Relaxed crystal structures

Na2MgNi3O8 (C2/m), relaxed in r2SCAN+U:
{"group": "C2/m", "cell": {"a": 9.761, "b": 5.697, "c": 6.345, "beta": 120.26}, "sites": [["Na", "2a", 0, 0, 0], ["Na", "2b", 0, 0.5, 0], ["Mg", "2c", 0, 0, 0.5], ["Ni", "2d", 0, 0.5, 0.5], ["Ni", "4f", 0.25, 0.25, 0.5], ["O", "4i", 0.2367, 0, 0.6806], ["O", "4i", 0.2758, 0, 0.3272], ["O", "8j", 0.0288, 0.2644, 0.317]]}

Li2NiO3 (C2/m), relaxed in r2SCAN+U:
{"group": "C2/m", "cell": {"a": 4.838, "b": 8.369, "c": 4.944, "beta": 109.27}, "sites": [["Ni", "4g", 0, 0.1669, 0], ["Li", "2b", 0, 0.5, 0], ["Li", "2c", 0, 0, 0.5], ["Li", "4h", 0, 0.6628, 0.5], ["O", "4i", 0.2184, 0, 0.2249], ["O", "8j", 0.2531, 0.3213, 0.2219]]}

Na2NiO3 (C2/m), relaxed in r2SCAN+U:
{"group": "C2/m", "cell": {"a": 5.123, "b": 8.882, "c": 5.542, "beta": 108.52}, "sites": [["Ni", "4g", 0, 0.1671, 0], ["Na", "2b", 0, 0.5, 0], ["Na", "2c", 0, 0, 0.5], ["Na", "4h", 0, 0.6568, 0.5], ["O", "4i", 0.1928, 0, 0.198], ["O", "8j", 0.2555, 0.3118, 0.1977]]}

K3NaNi2O8 (P-3m1), relaxed in r2SCAN+U:
{"group": "P-3m1", "cell": {"a": 5.745, "c": 7.514}, "sites": [["Na", "1a", 0, 0, 0], ["K", "1b", 0, 0, 0.5], ["K", "2d", "1/3", "2/3", 0.8442], ["Ni", "2d", "1/3", "2/3", 0.2792], ["O", "2d", "1/3", "2/3", 0.4966], ["O", "6i", 0.178, 0.822, 0.1955]]}

KNaNiO3 (Cmcm), relaxed in r2SCAN+U:
{"group": "Cmcm", "cell": {"a": 5.626, "b": 10.384, "c": 5.395}, "sites": [["Ni", "4c", 0, 0.0278, 0.25], ["O", "4c", 0, 0.1996, 0.25], ["O", "8e", 0.2168, 0, 0], ["Na", "4c", 0, 0.4104, 0.25], ["K", "4c", 0, 0.7245, 0.25]]}

KNaNiO3 (C2/c), no spin, relaxed in r2SCAN+U:
{"group": "C2/c", "cell": {"a": 5.451, "b": 11.446, "c": 5.057, "beta": 104.44}, "sites": [["K", "4e", 0, 0.2419, 0.25], ["Na", "4e", 0, 0.9187, 0.25], ["Ni", "4e", 0, 0.5578, 0.25], ["O", "4e", 0, 0.7106, 0.25], ["O", "8f", 0.1924, 0.4478, 0.4868]]}

Na2MgNi3O8 (R-3m), relaxed in r2SCAN+U:
{"group": "R-3m", "cell": {"a": 5.637, "c": 16.72}, "sites": [["Mg", "3a", 0, 0, 0], ["Ni", "9e", 0.5, 0, 0], ["Na", "6c", 0, 0, 0.169], ["O", "6c", 0, 0, 0.3895], ["O", "18h", 0.824, 0.176, 0.0605]]}

Ca2NiO4 (Pbam), relaxed in r2SCAN+U:
{"group": "Pbam", "cell": {"a": 5.699, "b": 9.192, "c": 3.088}, "sites": [["Ni", "2a", 0, 0, 0], ["Ca", "4h", 0.0849, 0.3163, 0.5], ["O", "4h", 0.202, 0.0496, 0.5], ["O", "4g", 0.3755, 0.3128, 0]]}

Na2ZnNi3O8 (C2/m), relaxed in r2SCAN+U:
{"group": "C2/m", "cell": {"a": 9.816, "b": 5.747, "c": 6.347, "beta": 120.3}, "sites": [["Na", "2a", 0, 0, 0], ["Na", "2b", 0, 0.5, 0], ["Zn", "2c", 0, 0, 0.5], ["Ni", "2d", 0, 0.5, 0.5], ["Ni", "4f", 0.25, 0.25, 0.5], ["O", "4i", 0.2377, 0, 0.6796], ["O", "4i", 0.2759, 0, 0.3274], ["O", "8j", 0.0301, 0.2682, 0.3168]]}
